Relaxed structures from a DFT study of an O vacancy near the interface of amorphous Al2O3 on amorphous InGa3Zn2O8

They can include metastable forms and reference structures, such as a clean host or a free molecule. Learned potentials proposed many of the starting structures, and made any amorphous part.

A periodic cell (Al52Ga30In10O157Zn20, charge +2), relaxed in HSE06:
269
Lattice="11 0 0 0 11 0 0 0 25.3497" pbc="T T T"
O 7.851 9.352 0.205
Ga 8.324 3.924 0.253
O 0.285 9.892 0.288
In 2.558 3.852 0.373
Zn 7.478 0.29 0.641
O 5.565 7.155 0.58
Zn 3.628 0.621 0.685
Ga 9.57 9.084 0.917
Ga 5.538 5.226 0.953
Ga 3.446 7.3 1.01
O 3.68 5.426 1.111
O 8.929 5.487 1.088
O 5.833 3.188 1.175
In 10.97 6.186 1.233
O 1.515 7.698 1.194
O 8.996 2.831 1.58
Zn 10.941 2.876 1.634
O 0.358 0.996 1.743
O 2.995 2.262 1.658
O 3.281 10.073 1.768
Zn 1.434 9.644 1.911
O 8.955 10.531 2.129
O 6.251 0.352 2.179
O 0.698 4.482 2.325
O 9.834 7.784 2.301
Ga 6.004 2.098 2.61
Zn 8.258 6.37 2.723
O 5.953 5.518 2.797
O 3.934 7.756 2.787
Ga 10.266 0.38 3.102
O 7.216 7.963 3.09
Zn 8.699 3.574 3.289
Ga 2.784 1.991 3.442
In 7.251 9.978 3.426
Ga 5.597 7.274 3.453
Ga 3.839 9.843 3.485
O 0.328 9.825 3.586
O 4.604 2.555 3.842
Zn 4.707 4.599 3.916
O 0.864 6.729 3.896
O 7.219 2.438 3.959
Ga 10.624 8.077 3.956
Ga 1.177 4.813 4.061
O 2.863 0.334 4.154
O 9.907 1.799 4.271
O 8.668 5.187 4.252
Zn 2.723 7.11 4.288
O 5.409 9.645 4.401
O 1.679 2.921 4.541
O 3.011 5.19 4.632
O 2.938 8.87 5.029
O 8.51 10.633 4.973
Zn 1.57 10.285 5.09
Ga 8.207 1.465 5.225
O 5.142 7.125 5.27
Ga 5.396 2.441 5.549
O 9.907 8.011 5.617
O 5.829 4.249 5.662
Zn 10.636 2.846 5.819
O 0.393 4.661 5.78
Ga 4.578 8.764 6.012
O 6.532 1.126 6.123
In 7.764 4.894 6.115
O 8.662 2.814 6.512
In 2.327 3.856 6.47
Zn 4.74 5.787 6.588
Zn 10.607 6.302 6.551
O 3.941 2.417 6.704
In 8.943 9.507 6.7
O 0.541 10.32 6.673
O 4.445 10.364 7.013
O 6.954 9.108 7.285
O 0.87 2.414 7.401
O 9.023 5.709 7.443
O 1.137 7.106 7.418
Ga 6.215 10.785 7.39
Zn 1.579 0.604 7.62
O 3.358 5.101 7.717
Ga 0.71 8.793 7.761
O 6.207 5.886 7.873
O 4.142 7.951 7.865
O 8.707 0.231 8.089
Ga 4.36 1.903 8.4
In 7.968 2.187 8.499
O 9.97 8.906 8.501
Zn 2.615 6.657 8.633
O 6.031 1.149 8.702
Ga 3.779 9.697 8.682
O 3.059 0.732 8.884
In 6.075 7.765 8.895
O 1.955 9.462 8.897
Ga 0.287 2.639 9.161
Ga 5.563 4.768 9.236
Zn 8.762 5.087 9.243
O 7.167 3.892 9.393
O 9.607 3.173 9.551
O 4.42 3.281 9.62
O 5.369 9.664 9.672
O 0.127 0.843 9.776
O 1.473 3.885 9.812
Ga 9.49 10.898 9.771
Ga 9.404 7.907 9.953
O 10.073 6.245 10.178
O 7.663 7.406 10.202
O 5.018 6.19 10.287
Zn 1.767 10.941 10.295
Zn 6.191 0.227 10.545
O 8.142 0.971 10.618
O 1.987 6.788 10.588
Ga 2.949 3.246 10.705
O 9.796 9.47 11.01
In 0.578 5.325 11.17
O 2.81 9.747 11.344
O 2.354 1.685 11.499
In 9.011 2.665 11.648
Ga 2.153 8.149 11.811
Ga 4.435 6.016 12.003
Zn 7.573 6.448 11.96
O 5.239 0.848 12.145
O 0.011 3.423 12.115
O 3.406 4.424 12.065
O 8.539 4.738 12.147
Zn 3.492 0.135 12.471
Ga 0.914 1.596 12.726
Ga 9.886 9.126 12.839
O 3.547 7.429 12.858
O 10.106 1.203 13.034
O 5.951 5.706 12.995
O 8.3 8.11 13.004
O 0.58 8.264 12.98
O 7.526 2.615 13.328
O 0.614 5.648 13.306
O 1.793 0.108 13.521
Ga 6.322 1.26 13.533
Zn 3.242 3.672 13.716
Al 8.149 4.254 13.774
Al 0.209 4.053 13.866
O 1.487 2.791 14.037
Al 0.605 7.07 14.326
Ga 7.237 8.824 14.306
O 6.785 10.589 14.265
O 9.762 9.99 14.478
O 9.646 3.841 14.609
Al 3.694 7.557 14.655
Ga 9.738 0.864 14.829
O 7.733 5.677 14.765
Al 5.898 5.807 14.826
O 4.109 5.805 14.938
O 5.81 7.702 14.969
O 3.379 9.326 15.062
Al 2.04 10.556 15.145
O 5.579 1.602 15.238
O 2.054 6.948 15.267
O 10.264 7.377 15.433
O 3.308 3.529 15.595
O 0.891 4.361 15.816
Al 1.582 2.569 15.902
Al 2.587 5.295 15.872
Al 6.552 0.276 16.047
O 2.447 1.026 16.034
O 10.769 1.943 16.032
Al 8.665 6.656 15.965
O 8.133 8.451 15.997
O 8.362 0.554 16.057
O 5.974 4.309 16.108
Al 10.022 9.079 16.05
O 0.728 9.778 16.071
Al 4.877 2.922 16.214
Al 9.995 3.685 16.41
O 5.745 9.823 16.582
Al 4.085 9.406 16.698
O 8.284 3.074 16.893
O 9.215 5.279 16.936
Al 6.324 8.117 16.879
O 7.044 6.458 17.118
O 4.312 7.728 17.143
Al 7.418 4.612 17.186
Al 8.254 1.498 17.559
O 2.697 5.402 17.612
O 2.982 10.27 17.625
O 4.397 2.196 17.709
O 6.623 0.966 17.835
O 1.718 2.645 17.8
Al 1.261 9.7 17.789
Al 2.861 1.119 17.919
O 10.283 9.186 18.061
O 10.515 3.547 18.211
Al 3.034 7.05 18.205
O 1.553 8.032 18.244
Al 1.365 4.408 18.407
Al 0.111 1.88 18.548
O 6.881 8.47 18.534
O 1.014 0.269 18.594
O 9.518 0.963 18.615
O 0.295 5.795 18.618
Al 9.613 5.115 18.903
O 7.62 4.826 18.986
Al 7.403 6.801 18.972
Al 10.905 7.48 18.98
Al 5.353 1.584 19.114
O 9.152 6.923 19.068
Al 9.596 10.327 19.342
O 3.599 0.935 19.61
O 4.71 9.247 19.674
O 3.568 6.762 19.833
Al 6.442 9.708 19.754
O 6.175 2.862 20.14
O 2.011 4.262 20.108
O 6.079 6.404 20.115
O 8.138 10.065 20.199
O 0.626 1.933 20.26
O 5.984 0.412 20.362
Al 1.074 0.186 20.493
Al 6.28 4.647 20.512
O 9.902 4.765 20.636
O 2.162 9.761 20.575
Al 3.824 10.449 20.605
O 0.297 7.527 20.707
Al 4.952 7.74 20.689
O 10.549 10.354 20.792
Al 3.061 5.475 20.891
Al 1.432 3.045 21.276
O 4.495 4.54 21.364
O 6.423 8.709 21.368
Al 6.773 1.685 21.488
Al 0.15 5.843 21.536
Al 1.821 8.174 21.568
O 8.431 2.368 21.938
O 3.663 8.232 21.914
Al 7.801 9.639 21.907
O 7.325 4.865 22.011
O 1.896 6.25 21.957
Al 9.009 4.224 22.084
O 1.125 0.425 22.279
O 2.792 2.447 22.267
O 0.472 3.971 22.384
O 4.05 10.969 22.384
Al 4.283 3.326 22.624
Al 10.747 10.217 22.619
O 7.129 0.12 22.704
O 5.753 2.384 22.806
O 9.882 5.978 22.805
O 9.234 9.074 22.755
Al 2.611 0.811 23.032
O 0.928 8.856 23.058
O 5.136 6.451 23.199
Al 6.673 5.766 23.396
Al 9.353 7.461 23.549
Al 4.28 7.906 23.505
Al 5.487 10.827 23.457
Al 8.807 1.75 23.566
O 10.098 0.555 23.902
O 9.354 3.599 23.939
O 7.663 7.13 23.97
O 5.497 9.144 24.041
Al 0.125 3.967 24.072
O 4.159 3.463 24.383
O 2.205 0.513 24.685
Al 5.789 2.563 24.736
O 2.97 8.002 24.659
O 6.704 4.606 24.793
Al 1.14 8.39 24.798
O 5.203 0.827 24.887
O 7.592 1.921 24.85
O 0.982 5.15 25.01
O 10.358 7.7 24.984
Al 6.653 8.19 25.009
O 0.646 2.595 25.062
Al 0.504 0.741 25.237

A periodic cell (Al52Ga30In10O157Zn20, charge +2), relaxed in HSE06:
269
Lattice="11 0 0 0 11 0 0 0 25.3497" pbc="T T T"
Ga 8.351 3.915 0.231
O 7.848 9.355 0.209
O 0.3 9.889 0.285
In 2.576 3.856 0.375
Zn 7.446 0.289 0.622
O 5.587 7.162 0.61
Zn 3.644 0.622 0.692
Ga 9.578 9.091 0.906
Ga 5.558 5.23 0.959
Ga 3.47 7.301 1.005
O 3.698 5.427 1.119
O 8.946 5.477 1.088
O 5.831 3.195 1.174
In 10.983 6.187 1.232
O 1.532 7.695 1.194
O 9.045 2.822 1.545
Zn 10.984 2.869 1.616
O 0.389 0.987 1.735
O 2.999 2.263 1.667
O 3.293 10.078 1.784
Zn 1.446 9.635 1.912
O 8.966 10.528 2.124
O 6.253 0.364 2.194
O 0.713 4.479 2.326
O 9.842 7.792 2.294
Ga 6.015 2.117 2.614
Zn 8.268 6.39 2.697
O 5.964 5.52 2.81
O 3.942 7.75 2.793
Ga 10.288 0.369 3.08
O 7.227 7.958 3.114
Zn 8.738 3.618 3.218
Ga 2.784 1.985 3.449
In 7.253 9.974 3.411
Ga 5.604 7.277 3.474
Ga 3.845 9.84 3.501
O 0.342 9.82 3.595
O 4.604 2.572 3.842
O 7.272 2.498 3.901
Zn 4.689 4.617 3.901
O 0.849 6.723 3.891
Ga 10.62 8.078 3.958
Ga 1.168 4.809 4.066
O 2.879 0.333 4.179
O 8.717 5.205 4.218
O 9.936 1.775 4.259
Zn 2.709 7.098 4.254
O 5.414 9.603 4.411
O 1.677 2.911 4.556
O 2.999 5.185 4.634
O 2.923 8.847 5.026
O 8.49 10.633 4.968
Zn 1.578 10.285 5.113
Ga 8.215 1.48 5.153
O 5.145 7.088 5.294
Ga 5.35 2.474 5.559
O 9.899 8.005 5.622
O 5.837 4.26 5.663
Zn 10.672 2.814 5.787
O 0.378 4.657 5.78
O 6.5 1.128 5.979
In 7.798 4.856 6.046
Ga 4.538 8.704 6.021
O 8.658 2.803 6.47
In 2.31 3.863 6.49
Zn 4.756 5.751 6.631
Zn 10.587 6.291 6.566
O 3.939 2.431 6.743
In 8.944 9.507 6.688
O 0.56 10.29 6.704
O 4.417 10.324 6.985
Ga 6.183 10.788 7.189
O 6.955 9.133 7.313
O 0.868 2.43 7.41
O 8.986 5.679 7.431
O 1.099 7.093 7.46
Zn 1.505 0.605 7.703
O 3.334 5.105 7.732
Ga 0.717 8.785 7.812
O 4.133 7.943 7.894
O 8.744 0.248 8.03
O 6.179 5.843 7.958
Ga 4.359 1.878 8.432
In 7.994 2.183 8.443
O 9.957 8.956 8.545
O 6.053 1.107 8.582
Zn 2.578 6.63 8.682
Ga 3.774 9.704 8.681
O 3.091 0.659 8.876
In 6.038 7.713 8.933
O 1.963 9.403 8.98
Ga 0.29 2.653 9.178
Zn 8.725 5.07 9.243
Ga 5.552 4.718 9.322
O 7.16 3.826 9.431
O 0.179 0.798 9.639
O 9.591 3.13 9.566
O 4.39 3.229 9.673
Ga 9.576 10.824 9.671
O 1.454 3.912 9.823
O 5.332 9.605 9.759
Ga 9.398 7.903 9.991
O 10.057 6.231 10.129
O 7.642 7.453 10.233
Zn 6.543 10.949 10.187
Zn 1.81 10.93 10.34
O 4.997 6.121 10.378
O 8.165 0.871 10.563
O 1.946 6.795 10.612
Ga 2.901 3.252 10.766
O 9.831 9.465 11.018
In 0.535 5.331 11.2
O 2.19 1.659 11.438
O 2.849 9.759 11.44
In 8.943 2.675 11.648
Ga 2.162 8.143 11.842
Zn 7.513 6.487 11.997
O 10.958 3.416 12.12
O 8.518 4.776 12.122
Ga 4.377 5.902 12.101
O 3.316 4.355 12.179
Zn 3.346 0.149 12.615
Ga 0.791 1.604 12.714
O 4.586 1.556 12.862
O 3.537 7.397 12.877
Ga 9.89 9.153 12.855
O 9.98 1.209 13.011
O 5.948 5.683 13.036
O 8.271 8.176 13.003
O 0.57 8.271 12.995
O 7.457 2.675 13.294
O 0.509 5.662 13.305
O 1.582 0.078 13.544
Zn 3.465 3.019 13.604
Ga 6.195 1.423 13.691
Al 8.143 4.3 13.758
Al 0.229 4.047 13.887
O 1.48 2.745 14.008
O 6.696 10.682 14.227
Al 0.572 7.069 14.334
Ga 7.221 8.912 14.31
O 9.739 10.012 14.492
O 9.628 3.826 14.594
Al 3.664 7.563 14.67
Ga 9.7 0.879 14.832
O 7.745 5.71 14.77
Al 5.908 5.848 14.858
O 4.148 5.867 15.001
O 5.837 7.753 14.973
O 3.333 9.344 15.048
O 2.034 6.917 15.24
Al 1.969 10.559 15.151
O 5.676 1.696 15.451
O 3.328 3.512 15.528
O 10.25 7.404 15.456
O 0.884 4.339 15.767
Al 2.623 5.246 15.78
Al 1.59 2.564 15.865
O 2.458 1.021 16.014
O 10.756 1.937 16.018
Al 8.658 6.684 15.98
O 8.127 8.502 16.004
Al 6.553 0.302 16.123
O 8.352 0.541 16.097
Al 9.995 9.104 16.07
O 0.697 9.786 16.105
O 5.973 4.374 16.165
Al 4.859 3.012 16.296
Al 9.984 3.678 16.396
O 5.727 9.847 16.578
Al 4.065 9.431 16.678
O 8.276 3.074 16.915
O 9.217 5.283 16.932
Al 6.322 8.147 16.874
O 7.07 6.495 17.127
O 4.304 7.757 17.125
Al 7.431 4.629 17.201
O 2.691 5.385 17.544
Al 8.251 1.505 17.6
O 2.978 10.284 17.633
O 4.388 2.243 17.771
O 1.716 2.642 17.775
Al 1.26 9.705 17.809
O 6.64 0.929 17.93
Al 2.861 1.131 17.924
O 10.28 9.193 18.093
O 10.525 3.555 18.197
Al 3.025 7.031 18.151
O 1.554 8.031 18.234
Al 1.376 4.412 18.376
Al 0.121 1.89 18.55
O 6.885 8.499 18.536
O 1.015 0.276 18.606
O 9.531 0.979 18.634
O 0.309 5.799 18.623
Al 9.626 5.12 18.898
O 7.625 4.841 18.996
Al 7.414 6.829 18.973
Al 10.911 7.488 18.978
O 9.162 6.927 19.067
Al 5.344 1.597 19.153
Al 9.604 10.343 19.358
O 3.583 0.944 19.628
O 4.716 9.275 19.664
O 3.582 6.761 19.781
Al 6.446 9.745 19.751
O 2.039 4.261 20.077
O 6.091 6.421 20.115
O 6.187 2.873 20.16
O 8.137 10.106 20.212
O 0.638 1.945 20.263
O 5.952 0.424 20.416
Al 1.087 0.197 20.499
Al 6.298 4.662 20.507
O 9.912 4.763 20.633
Al 4.954 7.759 20.642
O 2.172 9.765 20.585
Al 3.836 10.464 20.615
O 0.297 7.537 20.706
O 10.56 10.364 20.804
Al 3.077 5.486 20.856
Al 1.461 3.06 21.26
O 4.508 4.562 21.364
O 6.426 8.723 21.36
Al 6.778 1.697 21.505
Al 0.161 5.846 21.525
Al 1.827 8.175 21.557
O 8.439 2.37 21.941
O 1.91 6.255 21.927
O 3.681 8.206 21.894
Al 7.803 9.646 21.911
O 7.336 4.873 22.012
Al 9.018 4.227 22.079
O 1.136 0.431 22.289
O 2.812 2.455 22.262
O 0.508 3.989 22.373
O 4.053 10.963 22.402
Al 4.293 3.348 22.625
Al 10.759 10.217 22.621
O 7.143 0.126 22.727
O 5.761 2.398 22.818
O 9.896 5.98 22.8
O 9.24 9.076 22.754
Al 2.623 0.823 23.036
O 0.939 8.853 23.057
O 5.139 6.431 23.266
Al 6.686 5.764 23.403
Al 9.366 7.462 23.543
Al 4.288 7.9 23.491
Al 5.495 10.823 23.463
Al 8.818 1.742 23.564
O 10.11 0.551 23.906
O 9.38 3.597 23.925
O 7.677 7.13 23.972
O 5.502 9.137 24.038
Al 0.151 3.968 24.058
O 4.166 3.463 24.387
O 2.228 0.511 24.689
Al 5.799 2.572 24.737
O 2.984 8.004 24.656
O 6.724 4.603 24.798
Al 1.154 8.388 24.795
O 5.233 0.822 24.902
O 7.605 1.935 24.85
O 0.675 2.592 25.046
O 0.997 5.15 25.012
O 10.367 7.7 24.983
Al 6.658 8.185 25.006
Al 0.524 0.737 25.228

A periodic cell (Al52Ga30In10O157Zn20, charge +1, net moment 1 μB), relaxed in HSE06:
269
Lattice="11 0 0 0 11 0 0 0 25.3497" pbc="T T T"
Ga 8.371 3.927 0.205
O 7.854 9.372 0.214
O 0.282 9.9 0.274
In 2.544 3.89 0.404
Zn 7.503 0.323 0.698
Zn 3.61 0.65 0.677
O 5.601 7.182 0.68
Ga 9.574 9.092 0.905
Ga 5.543 5.244 0.976
Ga 3.455 7.328 1.002
O 3.685 5.457 1.129
O 8.937 5.481 1.125
O 5.792 3.196 1.206
In 10.964 6.194 1.212
O 1.514 7.71 1.178
O 8.986 2.835 1.574
Zn 10.929 2.883 1.618
O 0.34 0.998 1.732
O 2.969 2.281 1.667
O 3.276 10.097 1.763
Zn 1.428 9.663 1.894
O 8.95 10.54 2.135
O 6.246 0.362 2.204
O 0.717 4.486 2.309
O 9.837 7.8 2.293
Ga 5.991 2.108 2.632
Zn 8.262 6.385 2.731
O 5.947 5.518 2.83
O 3.921 7.783 2.797
Ga 10.262 0.39 3.103
O 7.225 7.962 3.149
Zn 8.677 3.603 3.261
Ga 2.774 1.995 3.449
In 7.244 9.98 3.439
Ga 5.587 7.28 3.452
Ga 3.827 9.841 3.481
O 0.329 9.834 3.58
O 4.592 2.552 3.867
Zn 4.7 4.598 3.937
O 0.864 6.736 3.894
Ga 10.628 8.087 3.947
O 7.221 2.456 3.964
Ga 1.173 4.819 4.053
O 2.854 0.336 4.154
O 9.904 1.799 4.279
O 8.669 5.192 4.259
Zn 2.722 7.117 4.303
O 5.396 9.651 4.402
O 1.67 2.926 4.546
O 3.001 5.193 4.636
O 2.928 8.879 5.046
O 8.505 10.642 4.972
Zn 1.562 10.294 5.095
Ga 8.199 1.475 5.229
O 5.117 7.13 5.275
Ga 5.376 2.437 5.579
O 9.909 8.018 5.611
O 5.815 4.246 5.681
Zn 10.635 2.848 5.808
O 0.383 4.669 5.772
Ga 4.577 8.779 6.018
O 6.524 1.124 6.124
In 7.757 4.884 6.111
O 8.656 2.819 6.522
In 2.316 3.862 6.475
Zn 10.595 6.304 6.545
Zn 4.726 5.799 6.604
O 3.932 2.427 6.739
In 8.929 9.502 6.687
O 0.524 10.33 6.67
O 4.458 10.368 7.025
O 6.943 9.099 7.272
O 0.868 2.42 7.391
O 9.007 5.717 7.435
O 1.113 7.117 7.425
Ga 6.229 10.79 7.418
Zn 1.562 0.601 7.646
O 3.329 5.12 7.718
Ga 0.7 8.806 7.757
O 6.193 5.881 7.885
O 4.133 7.958 7.887
O 8.667 0.223 8.059
Ga 4.359 1.909 8.438
In 7.963 2.188 8.515
O 9.96 8.95 8.519
O 6.034 1.165 8.716
Zn 2.585 6.665 8.653
Ga 3.784 9.712 8.697
O 3.067 0.722 8.889
In 6.069 7.766 8.896
O 1.951 9.475 8.885
Ga 0.283 2.647 9.148
Zn 8.777 5.086 9.237
Ga 5.564 4.772 9.259
O 7.17 3.9 9.423
O 9.607 3.175 9.551
O 4.4 3.301 9.646
O 0.132 0.828 9.704
O 5.399 9.678 9.666
Ga 9.504 10.867 9.72
O 1.442 3.905 9.808
Ga 9.421 7.91 9.967
O 10.105 6.251 10.136
O 7.674 7.409 10.177
O 5.026 6.185 10.316
Zn 1.766 10.943 10.301
Zn 6.253 0.202 10.592
O 8.174 0.969 10.577
O 1.966 6.796 10.6
Ga 2.912 3.28 10.722
O 9.822 9.472 11.016
In 0.558 5.322 11.213
O 2.831 9.736 11.322
O 2.311 1.685 11.46
In 9.025 2.642 11.651
Ga 2.186 8.141 11.828
Zn 7.591 6.396 11.886
Ga 4.418 5.97 12.028
O 5.19 0.915 12.055
O 3.269 4.474 12.092
O 8.652 4.763 12.104
O 0.023 3.395 12.153
Zn 3.489 0.139 12.444
Ga 0.898 1.608 12.722
Ga 9.937 9.105 12.839
O 3.586 7.425 12.862
O 10.083 1.18 13.025
O 5.98 5.651 12.965
O 8.47 7.933 12.969
O 0.634 8.265 13.017
Ga 5.802 2.062 13.312
O 7.473 2.755 13.273
O 0.542 5.644 13.327
O 1.782 0.096 13.487
Zn 3.441 3.398 13.657
Al 8.223 4.32 13.731
Al 0.257 4.037 13.936
O 6.816 10.321 13.86
O 1.537 2.758 14.034
Ga 7.291 8.634 14.165
Al 0.63 7.05 14.35
O 9.806 9.958 14.497
O 9.646 3.779 14.627
O 7.762 5.688 14.743
Al 3.737 7.536 14.662
Ga 9.706 0.825 14.808
Al 5.922 5.753 14.805
O 4.149 5.779 14.929
O 5.842 7.635 14.934
O 3.398 9.329 15.025
O 5.594 1.554 15.141
Al 2.043 10.537 15.104
O 2.099 6.918 15.254
Al 6.575 0.08 15.385
O 10.313 7.319 15.501
O 3.34 3.489 15.618
O 0.94 4.338 15.778
Al 2.641 5.242 15.824
O 8.21 0.539 15.942
Al 1.621 2.557 15.886
O 8.164 8.396 15.938
O 2.459 0.992 16.024
O 10.745 1.89 16.026
Al 8.688 6.606 15.987
O 6.003 4.265 16.095
Al 10.065 9.029 16.058
O 0.773 9.743 16.065
Al 4.909 2.866 16.185
Al 9.885 3.545 16.442
O 5.808 9.877 16.41
Al 4.149 9.458 16.633
Al 6.391 8.146 16.78
O 9.162 5.167 16.925
O 8.174 2.944 17.02
O 7.055 6.454 17.117
O 4.362 7.776 17.087
Al 7.39 4.564 17.236
Al 8.107 1.301 17.56
O 2.73 5.401 17.577
O 3.057 10.261 17.633
O 4.516 2.102 17.684
O 1.748 2.631 17.778
Al 1.329 9.689 17.771
Al 2.894 1.098 17.909
O 10.303 9.153 18.039
Al 3.089 7.058 18.142
O 10.505 3.496 18.193
O 1.589 8.014 18.197
O 6.667 0.63 18.299
Al 1.391 4.399 18.362
O 6.934 8.57 18.434
O 9.522 0.86 18.503
Al 0.104 1.835 18.513
O 1.062 0.257 18.571
O 0.288 5.76 18.566
Al 9.608 5.088 18.903
Al 7.424 6.887 18.922
Al 10.94 7.459 18.919
O 7.616 4.846 19.012
O 9.175 6.919 18.999
Al 5.318 1.609 19.221
Al 9.6 10.274 19.33
Al 6.509 10.084 19.386
O 3.594 0.98 19.632
O 4.861 9.393 19.673
O 3.626 6.831 19.779
O 6.141 2.954 20.132
O 2.042 4.289 20.071
O 6.123 6.494 20.077
O 0.641 1.935 20.229
O 8.107 10.082 20.196
Al 1.116 0.188 20.476
Al 6.305 4.746 20.502
O 5.896 0.509 20.612
O 9.901 4.757 20.636
O 0.339 7.543 20.637
O 2.243 9.793 20.572
Al 5.059 7.873 20.656
Al 3.918 10.516 20.667
Al 3.092 5.541 20.833
O 10.583 10.342 20.751
Al 1.438 3.075 21.241
O 4.508 4.62 21.375
Al 6.72 1.863 21.493
Al 0.165 5.873 21.505
Al 1.862 8.192 21.529
O 6.391 8.636 21.608
O 1.92 6.284 21.91
O 3.711 8.235 21.883
Al 7.746 9.615 21.88
O 8.394 2.374 21.977
O 7.32 4.908 22.02
Al 9.015 4.262 22.134
O 2.801 2.478 22.247
O 1.129 0.431 22.265
O 0.502 4.009 22.369
O 4.045 10.98 22.461
Al 4.258 3.411 22.649
Al 10.752 10.199 22.584
O 9.893 6.071 22.727
O 9.226 9.081 22.7
O 7.237 0.127 22.846
O 5.742 2.475 22.842
Al 2.6 0.849 23.04
O 0.941 8.854 23.026
Al 6.673 5.776 23.436
O 5.112 6.422 23.376
Al 8.563 1.386 23.466
Al 9.341 7.494 23.528
Al 4.303 7.928 23.489
Al 5.499 10.828 23.509
O 10.061 0.49 23.861
O 9.351 3.807 23.936
O 7.676 7.123 24.025
Al 0.116 3.974 24.054
O 5.47 9.167 24.132
O 4.123 3.489 24.408
O 2.976 8.022 24.644
O 2.179 0.546 24.686
Al 5.78 2.614 24.767
O 6.693 4.591 24.824
Al 1.146 8.397 24.774
O 5.201 0.872 24.902
O 7.601 1.929 24.859
O 0.591 2.592 25.045
O 0.989 5.154 25.001
O 10.358 7.715 24.965
Al 6.653 8.195 25.042
Al 0.467 0.75 25.213
